Relaxed point defects in ZnWN2 (P63/mmc)

Each is one defect in a periodic cell, named by the atoms that it adds and removes. Nearby atoms may have rearranged, and its site needn't be the most stable one. Unless it was free, the lattice is the bulk crystal's, which may come from another functional.

W in place of one N atom (N47W25Zn24, charge -1, atomic moments summing to 1.9 μB), loosely relaxed in r2SCAN:
96
Lattice="8.7109 5.0293 0 0 10.0585 0 0 0 10.7675" pbc="T T T"
Zn 4.352 2.515 0.02
Zn 2.905 5.02 0.018
Zn 4.376 7.532 0.011
Zn 1.457 7.551 0.016
Zn 5.827 10.05 0.01
Zn 7.266 12.58 0.018
N 1.414 0.845 1.354
N 2.885 3.357 1.376
N 5.78 3.358 1.385
N 1.429 5.856 1.377
N 4.332 5.859 1.386
N 7.239 5.869 1.365
N 2.875 8.377 1.368
N 5.776 8.38 1.367
N 8.688 8.367 1.358
N 4.326 10.904 1.37
N 7.234 10.894 1.372
N 8.682 13.402 1.368
W 2.871 1.683 2.659
W 1.431 4.176 2.667
W 4.341 4.194 2.686
W 7.239 4.187 2.667
W 2.88 6.701 2.672
W 5.783 6.706 2.664
W 8.686 6.702 2.673
W 1.421 9.214 2.652
W 4.311 9.229 2.653
W 7.228 9.215 2.655
W 5.784 11.733 2.67
W 8.686 11.711 2.664
N 1.408 0.838 3.919
N 7.242 5.87 3.948
N 5.74 8.403 3.894
N 8.676 8.358 3.927
N 8.688 13.368 3.904
N 2.886 3.352 3.95
N 5.801 3.353 3.981
N 1.422 5.844 3.968
N 4.344 5.88 3.985
N 2.859 8.393 3.964
N 4.307 10.9 3.957
N 7.232 10.87 3.967
Zn 4.532 2.659 5.409
Zn 0.016 4.734 5.387
Zn 3.105 5.101 5.409
Zn 6.004 5.137 5.408
Zn 1.468 7.244 5.417
Zn 4.11 7.673 5.393
Zn 2.635 10.213 5.373
Zn 5.52 10.243 5.412
Zn 7.272 12.303 5.406
Zn 6.587 8.01 5.547
Zn 1.946 2.778 5.601
W 8.563 6.651 5.608
Zn 0.064 9.306 5.557
N 4.396 4.202 6.822
N 1.554 4.348 6.806
N 0.029 6.717 6.831
N 2.94 6.714 6.839
N 5.726 6.703 6.813
N 1.582 9.108 6.816
N 4.402 9.214 6.83
N 7.248 9.356 6.824
N 3.105 11.72 6.804
N 5.841 11.739 6.839
N 7.214 14.143 6.813
W 0.037 3.362 7.962
W 7.293 5.868 7.995
W 1.49 10.901 7.955
W 2.955 3.367 8.111
W 1.49 5.886 8.139
W 4.38 5.868 8.131
W 0.032 8.374 8.124
W 2.952 8.38 8.138
W 5.834 8.391 8.128
W 4.403 10.891 8.139
W 7.294 10.916 8.138
W 5.832 13.406 8.136
N 0.044 1.682 9.236
N 1.491 4.178 9.38
N 4.383 4.191 9.426
N 0.036 6.715 9.431
N 2.939 6.707 9.433
N 5.847 6.713 9.397
N 1.479 9.241 9.381
N 4.395 9.219 9.432
N 7.305 9.209 9.389
N 2.924 11.743 9.375
N 5.839 11.738 9.434
N 7.305 14.247 9.397
Zn 0.015 0.023 10.705
Zn 1.439 2.497 10.695
Zn 0.017 4.998 10.742
Zn 5.84 5.039 10.746
Zn 7.289 7.533 10.712
Zn 2.894 10.071 10.739

W in place of one N atom (N47W25Zn24, charge -3), loosely relaxed in r2SCAN:
96
Lattice="8.7109 5.0293 0 0 10.0585 0 0 0 10.7675" pbc="T T T"
Zn 4.339 2.508 0.016
Zn 2.893 5.017 0.017
Zn 4.375 7.536 0.014
Zn 1.449 7.559 0.015
Zn 5.821 10.044 0.014
Zn 7.262 12.587 0.016
N 1.436 0.847 1.336
N 0 3.336 1.337
N 7.272 5.875 1.336
N 2.919 3.364 1.353
N 5.811 3.356 1.362
N 1.45 5.861 1.362
N 4.362 5.871 1.363
N 2.897 8.384 1.361
N 5.789 8.392 1.356
N 4.35 10.9 1.361
N 7.258 10.888 1.362
N 8.708 13.39 1.352
W 2.904 1.691 2.645
W 1.465 4.182 2.645
W 5.812 6.723 2.644
W 1.437 9.212 2.643
W 7.246 9.207 2.644
W 7.274 14.243 2.644
W 0 1.674 2.652
W 4.378 4.204 2.662
W 2.905 6.704 2.661
W 4.332 9.233 2.66
W 5.808 11.735 2.661
W 8.709 11.706 2.661
N 1.443 0.842 3.889
N 0.003 3.335 3.881
N 2.933 3.368 3.907
N 7.275 5.872 3.883
N 0.001 8.347 3.906
N 5.776 8.399 3.91
N 1.456 5.845 3.957
N 4.375 5.879 3.961
N 2.88 8.387 3.958
N 4.34 10.913 3.958
N 7.258 10.872 3.96
N 5.828 13.42 3.959
Zn 4.611 2.685 5.415
Zn 3.189 5.163 5.418
Zn 6.194 5.251 5.425
Zn 1.426 7.231 5.415
Zn 4.104 7.721 5.414
Zn 8.707 9.599 5.43
Zn 5.525 10.181 5.414
Zn 2.527 10.272 5.426
Zn 7.285 12.251 5.421
W 0.002 1.674 5.588
Zn 2.051 2.858 5.572
Zn 6.663 7.883 5.575
Zn 8.709 14.394 5.572
N 1.532 4.36 6.834
N 5.617 6.691 6.833
N 1.556 9.068 6.835
N 4.361 9.216 6.85
N 7.175 9.391 6.833
N 3.087 11.718 6.835
N 7.152 14.095 6.834
N 4.348 4.185 6.852
N 0.001 6.715 6.853
N 2.903 6.706 6.858
N 5.806 11.734 6.859
W 7.252 5.863 7.955
W 8.71 8.39 7.956
W 1.458 10.891 7.957
W 2.917 3.356 8.134
W 0.003 8.37 8.134
W 5.796 8.389 8.134
W 1.454 5.887 8.154
W 4.335 5.857 8.153
W 2.92 8.369 8.156
W 4.374 10.887 8.156
W 7.257 10.917 8.154
W 5.79 13.398 8.153
N 0 1.676 9.201
N 2.882 1.671 9.394
N 1.439 4.169 9.393
N 7.271 4.212 9.393
N 5.831 6.701 9.394
N 1.446 9.24 9.395
N 7.275 9.201 9.395
N 4.342 4.182 9.451
N 0 6.72 9.451
N 2.904 6.703 9.463
N 4.369 9.211 9.452
N 5.808 11.735 9.463
Zn 0.002 0.033 10.692
Zn 1.423 2.495 10.692
Zn 0.001 4.997 10.744
Zn 5.834 5.043 10.743
Zn 7.293 7.523 10.688
Zn 2.879 10.072 10.746

W in place of one N atom (N47W25Zn24, charge -2, atomic moments summing to 1 μB), loosely relaxed in r2SCAN:
96
Lattice="8.7109 5.0293 0 0 10.0585 0 0 0 10.7675" pbc="T T T"
Zn 4.347 2.511 0.015
Zn 2.905 5.02 0.018
Zn 4.378 7.532 0.01
Zn 1.454 7.554 0.014
Zn 5.826 10.044 0.01
Zn 7.267 12.578 0.018
N 1.413 0.854 1.346
N 2.894 3.37 1.365
N 5.791 3.366 1.372
N 1.43 5.866 1.37
N 4.341 5.875 1.373
N 7.249 5.879 1.357
N 2.875 8.389 1.362
N 5.772 8.392 1.36
N 8.691 8.371 1.352
N 4.328 10.909 1.361
N 7.239 10.895 1.366
N 8.686 13.403 1.364
W 1.421 9.22 2.649
W 7.228 9.222 2.649
W 2.882 1.694 2.65
W 1.439 4.191 2.658
W 4.355 4.209 2.67
W 7.247 4.191 2.661
W 2.885 6.711 2.666
W 5.785 6.721 2.655
W 8.688 6.711 2.672
W 4.311 9.239 2.653
W 5.789 11.74 2.663
W 8.688 11.716 2.664
N 1.42 0.85 3.899
N 2.91 3.373 3.922
N 7.245 5.882 3.919
N 5.742 8.414 3.897
N 8.682 8.378 3.908
N 8.692 13.378 3.913
N 5.802 3.364 3.969
N 1.429 5.856 3.967
N 4.349 5.889 3.974
N 2.859 8.401 3.96
N 4.313 10.915 3.954
N 7.231 10.878 3.964
Zn 4.576 2.668 5.415
Zn 0.032 4.675 5.408
Zn 3.142 5.128 5.413
Zn 6.101 5.172 5.412
Zn 1.446 7.265 5.415
Zn 4.086 7.7 5.397
Zn 5.503 10.223 5.408
Zn 2.557 10.25 5.399
Zn 7.291 12.273 5.415
Zn 6.584 7.963 5.539
Zn 2.01 2.818 5.575
W 8.632 6.714 5.63
Zn 0.011 9.368 5.567
N 4.38 4.184 6.837
N 1.55 4.345 6.824
N 0.026 6.704 6.84
N 2.934 6.702 6.842
N 5.711 6.685 6.813
N 1.573 9.083 6.824
N 4.395 9.202 6.837
N 7.24 9.335 6.822
N 3.098 11.709 6.819
N 5.833 11.722 6.844
N 7.182 14.103 6.829
W 0.041 3.344 7.98
W 7.29 5.846 7.986
W 1.472 10.896 7.958
W 2.943 3.355 8.123
W 1.486 5.882 8.146
W 4.37 5.854 8.134
W 0.023 8.359 8.127
W 2.945 8.365 8.143
W 5.83 8.377 8.13
W 4.398 10.878 8.144
W 7.286 10.901 8.138
W 5.815 13.385 8.146
N 0.032 1.665 9.236
N 1.482 4.171 9.395
N 4.372 4.181 9.437
N 0.025 6.706 9.437
N 2.936 6.698 9.445
N 5.85 6.697 9.395
N 1.47 9.229 9.385
N 4.393 9.204 9.433
N 7.297 9.196 9.394
N 2.912 11.727 9.384
N 5.834 11.721 9.447
N 7.295 14.241 9.399
Zn 0.011 0.024 10.703
Zn 1.436 2.495 10.7
Zn 0.012 4.996 10.744
Zn 5.841 5.038 10.745
Zn 7.291 7.526 10.708
Zn 2.888 10.07 10.739

W in place of one Zn atom (N48W25Zn23, charge +2, atomic moments summing to 1.9 μB), loosely relaxed in r2SCAN:
96
Lattice="8.7109 5.0293 0 0 10.0585 0 0 0 10.7675" pbc="T T T"
Zn 1.496 7.461 0.003
Zn 2.994 10.058 0
Zn 7.222 12.507 0
N -0.001 3.346 1.381
N 2.904 3.352 1.388
N 1.452 5.863 1.394
N 4.348 5.868 1.391
N 7.271 5.852 1.354
N 0.009 8.4 1.387
N 2.899 8.383 1.391
N 5.803 8.383 1.39
N 1.439 10.868 1.379
N 4.36 10.895 1.393
N 7.258 10.894 1.39
N 5.812 13.412 1.383
W 1.449 4.188 2.688
W 4.354 4.186 2.688
W 0.001 6.701 2.685
W 2.905 6.702 2.692
W 5.81 6.701 2.68
W 8.71 6.707 2.688
W 1.464 9.208 2.709
W 4.359 9.217 2.691
W 7.26 9.221 2.687
W 2.905 11.731 2.681
W 5.807 11.734 2.69
W 7.252 14.243 2.696
N 2.901 3.344 3.98
N 5.806 3.352 3.984
N 1.448 5.863 3.983
N 4.36 5.864 3.981
N 7.26 5.865 3.979
N 2.909 8.377 3.992
N 5.811 8.376 3.98
N 8.709 8.377 3.979
N 1.452 10.896 3.984
N 4.353 10.898 3.982
N 7.262 10.898 3.982
N 8.71 13.406 3.989
Zn 0 0.001 5.38
Zn 1.451 2.514 5.377
Zn 4.356 2.516 5.38
Zn 0 5.031 5.38
Zn 2.902 5.027 5.379
Zn 5.805 5.029 5.378
Zn 1.453 7.542 5.382
Zn 4.356 7.545 5.379
Zn 7.259 7.548 5.377
Zn 2.907 10.061 5.38
Zn 5.808 10.063 5.38
Zn 7.26 12.576 5.382
N 0.002 1.683 6.772
N 2.905 1.679 6.777
N 1.449 4.191 6.778
N 4.358 4.192 6.778
N 7.259 4.194 6.777
N 0.002 6.712 6.782
N 2.899 6.714 6.781
N 5.802 6.712 6.768
N 1.451 9.224 6.782
N 4.351 9.225 6.78
N 7.262 9.226 6.778
N 5.811 11.745 6.781
W 1.459 0.845 8.066
W 2.906 3.355 8.071
W 5.805 3.358 8.08
W 1.449 5.867 8.074
W 4.351 5.874 8.069
W 7.247 5.882 8.052
W 0.001 8.382 8.073
W 2.902 8.389 8.081
W 5.805 8.387 8.069
W 8.709 8.388 8.076
W 4.356 10.904 8.073
W 7.263 10.9 8.073
N 2.899 1.678 9.378
N 1.453 4.194 9.371
N 4.352 4.195 9.368
N 7.272 4.221 9.382
N 0 6.714 9.381
N 2.907 6.706 9.37
N 5.812 6.705 9.37
N 8.702 6.689 9.375
N 1.44 9.238 9.409
N 4.363 9.222 9.37
N 7.258 9.225 9.367
N 5.808 11.738 9.372
Zn 1.488 2.579 10.762
Zn 2.898 5.022 10.763
Zn 5.708 5.025 10.762
W 8.708 5.028 10.765
Zn 4.355 7.545 10.763
Zn 7.212 7.624 10.759
Zn 5.807 10.065 10.763
Zn 8.708 10.056 10.763
Zn 4.354 12.569 10.763

W in place of one Zn atom (N48W25Zn23, charge +3, atomic moments summing to 1 μB), loosely relaxed in r2SCAN:
96
Lattice="8.7109 5.0293 0 0 10.0585 0 0 0 10.7675" pbc="T T T"
Zn 5.7 5.029 0
Zn 7.2 7.637 -0.001
N 1.414 0.829 1.344
N 8.702 13.45 1.339
N 0.001 3.352 1.385
N 2.904 3.358 1.394
N 5.808 3.352 1.385
N 1.454 5.868 1.393
N 4.348 5.87 1.397
N 7.267 5.865 1.36
N 2.902 8.382 1.388
N 5.801 8.388 1.397
N 4.355 10.894 1.392
N 7.255 10.893 1.394
W 2.896 1.676 2.676
W 1.447 4.195 2.691
W 4.35 4.189 2.69
W 7.245 4.192 2.691
W 2.905 6.704 2.69
W 5.807 6.707 2.684
W 8.703 6.717 2.693
W 1.458 9.216 2.681
W 4.356 9.218 2.69
W 7.258 9.225 2.69
W 5.801 11.736 2.691
W 8.707 11.74 2.675
N 1.445 0.836 3.967
N 2.899 3.342 3.978
N 5.808 3.356 3.98
N 1.444 5.872 3.975
N 4.36 5.866 3.98
N 7.26 5.866 3.977
N 2.898 8.384 3.98
N 5.808 8.379 3.98
N 8.708 8.38 3.98
N 4.347 10.9 3.975
N 7.265 10.905 3.978
N 8.709 13.416 3.966
Zn 0 0.001 5.38
Zn 1.448 2.509 5.38
Zn 4.355 2.516 5.379
Zn 0 5.031 5.379
Zn 2.901 5.025 5.379
Zn 5.808 5.03 5.384
Zn 1.452 7.546 5.375
Zn 4.356 7.545 5.379
Zn 7.26 7.544 5.384
Zn 2.903 10.06 5.375
Zn 5.81 10.065 5.38
Zn 7.263 12.582 5.38
N 0.002 1.673 6.795
N 1.446 4.184 6.783
N 4.364 4.189 6.785
N 7.266 4.194 6.794
N 0.003 6.709 6.78
N 2.902 6.711 6.781
N 5.813 6.705 6.781
N 1.451 9.223 6.784
N 4.351 9.222 6.781
N 7.267 9.217 6.786
N 2.903 11.733 6.781
N 5.812 11.747 6.782
W 0.004 3.348 8.086
W 2.91 3.352 8.07
W 1.453 5.865 8.071
W 4.355 5.871 8.071
W 7.253 5.873 8.081
W 0.008 8.371 8.069
W 2.904 8.384 8.077
W 5.806 8.384 8.071
W 1.465 10.897 8.071
W 4.361 10.9 8.07
W 7.263 10.893 8.07
W 5.814 13.413 8.085
N 0.009 1.639 9.424
N 2.903 1.678 9.376
N 1.456 4.195 9.367
N 4.356 4.195 9.368
N 2.909 6.702 9.363
N 5.809 6.706 9.373
N 1.444 9.226 9.402
N 4.363 9.219 9.364
N 7.257 9.221 9.368
N 5.807 11.732 9.367
N 8.71 11.737 9.376
N 7.297 14.26 9.418
Zn 1.509 2.613 10.764
Zn 2.904 5.028 10.763
W 8.708 5.03 10.765
Zn 1.507 7.449 10.76
Zn 4.355 7.544 10.763
Zn 3.003 10.055 10.761
Zn 5.802 10.059 10.763
Zn 8.708 10.057 10.763
Zn 7.202 12.473 10.764
Zn 4.354 12.57 10.763

W in place of one Zn atom (N48W25Zn23, charge +1, atomic moments summing to 2.8 μB), loosely relaxed in r2SCAN:
96
Lattice="8.7109 5.0293 0 0 10.0585 0 0 0 10.7675" pbc="T T T"
N 1.439 0.834 1.412
N 2.902 3.355 1.387
N 5.814 3.359 1.386
N 1.447 5.867 1.388
N 4.352 5.87 1.389
N 7.266 5.861 1.413
N 2.891 8.387 1.383
N 5.802 8.381 1.388
N 8.707 8.371 1.386
N 4.353 10.899 1.388
N 7.255 10.895 1.388
N 8.706 13.423 1.414
W 2.903 1.679 2.689
W 1.448 4.192 2.688
W 4.352 4.189 2.688
W 7.25 4.188 2.713
W 2.901 6.706 2.688
W 5.802 6.707 2.692
W 8.708 6.712 2.713
W 1.457 9.217 2.712
W 4.353 9.219 2.688
W 7.257 9.222 2.688
W 5.804 11.736 2.688
W 8.708 11.731 2.69
N 1.456 0.841 3.999
N 5.798 3.349 3.991
N 2.901 3.353 3.984
N 1.449 5.866 3.984
N 4.35 5.867 3.985
N 7.25 5.871 4.001
N 2.907 8.378 3.988
N 5.804 8.383 3.985
N 8.708 8.389 3.99
N 4.352 10.897 3.983
N 7.256 10.896 3.985
N 8.709 13.404 4
Zn 0 0.001 5.379
Zn 1.454 2.519 5.379
Zn 4.356 2.516 5.379
Zn 0 5.031 5.379
Zn 2.903 5.029 5.38
Zn 5.799 5.031 5.381
Zn 1.457 7.54 5.378
Zn 4.356 7.545 5.38
Zn 7.255 7.551 5.381
Zn 2.912 10.059 5.377
Zn 5.808 10.061 5.379
Zn 7.257 12.571 5.379
N 0.003 1.685 6.761
N 2.913 1.681 6.77
N 1.455 4.193 6.775
N 4.358 4.192 6.777
N 7.256 4.19 6.76
N 0.003 6.701 6.771
N 2.907 6.706 6.776
N 5.804 6.711 6.772
N 1.461 9.219 6.761
N 4.36 9.222 6.776
N 7.262 9.222 6.777
N 5.81 11.736 6.775
W 7.255 5.872 8.048
W 0.003 8.378 8.048
W 1.461 10.901 8.05
W 0.003 3.358 8.071
W 2.907 3.353 8.072
W 1.453 5.866 8.073
W 4.358 5.87 8.073
W 2.907 8.382 8.07
W 5.809 8.383 8.073
W 4.36 10.9 8.073
W 7.263 10.897 8.073
W 5.809 13.41 8.071
N 0.005 1.666 9.349
N 7.272 14.255 9.346
N 1.456 4.193 9.374
N 4.359 4.19 9.372
N 0.004 6.719 9.375
N 2.908 6.707 9.372
N 5.82 6.701 9.377
N 1.444 9.228 9.352
N 4.359 9.22 9.372
N 7.264 9.222 9.373
N 2.898 11.73 9.375
N 5.81 11.735 9.373
Zn 1.48 2.565 10.764
Zn 2.903 5.028 10.763
Zn 5.746 5.028 10.765
W 8.705 5.028 10.765
Zn 1.48 7.493 10.765
Zn 4.355 7.544 10.763
Zn 7.229 7.593 10.763
Zn 2.956 10.057 10.765
Zn 5.804 10.058 10.763
Zn 8.708 10.057 10.763
Zn 7.229 12.521 10.766
Zn 4.354 12.571 10.763

One Zn vacancy (N92W46Zn45, charge -2), relaxed in r2SCAN:
183
Lattice="10.1628 7.5439 0 -1.4518 7.5439 10.7675 7.2591 -2.5146 10.7675" pbc="T T T"
N 1.485 0.857 1.442
N 5.804 3.353 1.391
N 7.255 5.867 1.394
W -0.001 1.667 2.685
W 2.908 1.68 2.713
W 4.357 4.194 2.691
W 7.262 4.194 2.691
W 8.719 6.711 2.686
W 11.606 6.712 2.686
N 1.45 0.839 4.004
N 4.367 0.835 4
N 2.907 3.366 4.001
N 5.81 3.358 3.991
N 4.355 5.87 3.99
N 7.261 5.871 3.993
N 10.163 5.871 4.005
N 8.713 8.383 4.005
Zn 2.901 -0.004 5.387
Zn 1.445 2.512 5.385
Zn 4.353 2.519 5.384
Zn 7.258 2.519 5.381
Zn 2.906 5.025 5.384
Zn 5.814 5.031 5.379
Zn 8.713 5.031 5.384
Zn 11.617 5.028 5.385
Zn 4.355 7.544 5.384
Zn 7.262 7.545 5.383
Zn 10.162 7.545 5.387
Zn 8.711 10.064 5.384
N 4.356 -0.841 6.776
N 2.903 1.672 6.777
N 5.8 1.685 6.765
N 8.72 1.683 6.766
N 1.454 4.177 6.767
N 4.36 4.192 6.775
N 7.261 4.197 6.778
N 10.161 4.194 6.778
N 2.916 6.707 6.764
N 5.813 6.705 6.779
N 8.712 6.705 6.783
N 11.613 6.706 6.782
N 7.26 9.218 6.778
N 10.161 9.218 6.782
N 8.712 11.736 6.776
W 4.357 0.836 8.076
W 7.259 0.842 8.054
W 11.612 3.35 8.076
W 2.905 3.35 8.076
W 5.809 3.353 8.076
W 8.71 3.352 8.077
W 1.457 5.864 8.054
W 4.357 5.866 8.075
W 7.26 5.867 8.081
W 10.163 5.865 8.081
W 13.067 5.864 8.078
W 2.902 8.379 8.076
W 5.807 8.381 8.079
W 8.71 8.382 8.081
W 11.615 8.381 8.081
W 7.258 10.898 8.076
W 10.163 10.898 8.078
N 7.259 -0.8 9.325
N 0.035 6.686 9.326
N 5.809 1.671 9.37
N 8.708 1.67 9.371
N 1.449 4.197 9.37
N 4.353 4.189 9.378
N 7.259 4.189 9.38
N 10.165 4.188 9.38
N 13.073 4.189 9.37
N 2.899 6.706 9.37
N 5.805 6.706 9.379
N 8.711 6.706 9.382
N 11.615 6.704 9.38
N 14.516 6.707 9.374
N 4.357 9.223 9.377
N 7.26 9.222 9.377
N 10.162 9.221 9.379
N 13.064 9.22 9.378
N 5.811 11.74 9.369
N 8.711 11.734 9.374
Zn 5.898 -0.165 10.764
Zn 8.614 -0.16 10.769
Zn 4.368 2.478 10.766
Zn 7.256 2.471 10.762
Zn 10.147 2.474 10.767
Zn 13.095 2.526 10.761
Zn 2.873 5.048 10.761
Zn 5.797 5.022 10.765
Zn 8.719 5.02 10.767
Zn 11.655 5.017 10.769
Zn 14.704 5.025 10.769
Zn 1.265 7.549 10.766
Zn 13.096 7.526 10.774
Zn 4.314 7.556 10.766
Zn 7.25 7.553 10.768
Zn 10.173 7.551 10.77
Zn 2.874 10.047 10.774
Zn 5.822 10.099 10.768
Zn 8.714 10.102 10.773
Zn 11.601 10.095 10.768
Zn 7.356 12.733 10.766
Zn 10.071 12.738 10.77
N 7.259 0.84 12.161
N 10.158 0.833 12.166
N 11.612 3.35 12.158
N 2.905 3.353 12.157
N 5.808 3.352 12.156
N 8.709 3.351 12.158
N 1.453 5.866 12.161
N 4.354 5.869 12.155
N 7.258 5.867 12.153
N 10.165 5.867 12.156
N 13.07 5.868 12.165
N 15.935 5.887 12.209
N 2.896 8.384 12.165
N 5.804 8.385 12.155
N 8.71 8.385 12.155
N 11.616 8.384 12.157
N 14.52 8.377 12.165
N 7.261 10.903 12.164
N 10.16 10.902 12.165
N 8.71 13.373 12.21
W 5.806 1.675 13.456
W 8.711 1.675 13.459
W 4.354 4.192 13.454
W 7.259 4.191 13.454
W 10.162 4.192 13.456
W 13.067 4.195 13.459
W 2.902 6.709 13.456
W 5.806 6.708 13.453
W 8.709 6.706 13.454
W 11.613 6.707 13.459
W 14.512 6.709 13.481
W 4.358 9.223 13.459
W 7.259 9.221 13.458
W 10.16 9.221 13.459
W 13.064 9.223 13.459
W 8.71 11.731 13.481
W 11.612 11.737 13.459
N 7.257 0.837 14.759
N 5.808 3.355 14.753
N 8.709 3.355 14.757
N 4.356 5.867 14.753
N 7.258 5.868 14.752
N 10.156 5.868 14.756
N 13.053 5.866 14.771
N 5.808 8.379 14.757
N 8.709 8.377 14.757
N 11.609 8.382 14.759
N 14.515 8.396 14.768
N 7.25 10.89 14.769
N 10.17 10.888 14.769
N 13.067 10.901 14.758
N 11.614 13.414 14.759
Zn 5.808 5.029 16.148
Zn 13.068 12.577 16.147
Zn 7.258 2.509 16.15
Zn 8.707 5.028 16.152
Zn 4.352 7.545 16.15
Zn 7.256 7.543 16.15
Zn 10.156 7.542 16.156
Zn 13.063 7.548 16.151
Zn 8.711 10.054 16.154
Zn 11.616 10.054 16.151
Zn 14.524 10.061 16.15
N 7.257 4.19 17.53
N 5.806 6.702 17.53
N 8.708 6.702 17.542
N 11.614 6.703 17.545
N 10.16 9.215 17.543
N 13.062 9.208 17.534
N 11.602 11.738 17.535
N 14.52 11.735 17.53
W 4.363 5.861 18.849
W 7.25 5.862 18.849
W 8.708 8.379 18.844
W 11.612 8.379 18.844
W 13.061 10.893 18.822
W 15.97 10.906 18.85
N 8.715 6.706 20.141
N 10.165 9.22 20.144
N 14.484 11.716 20.093
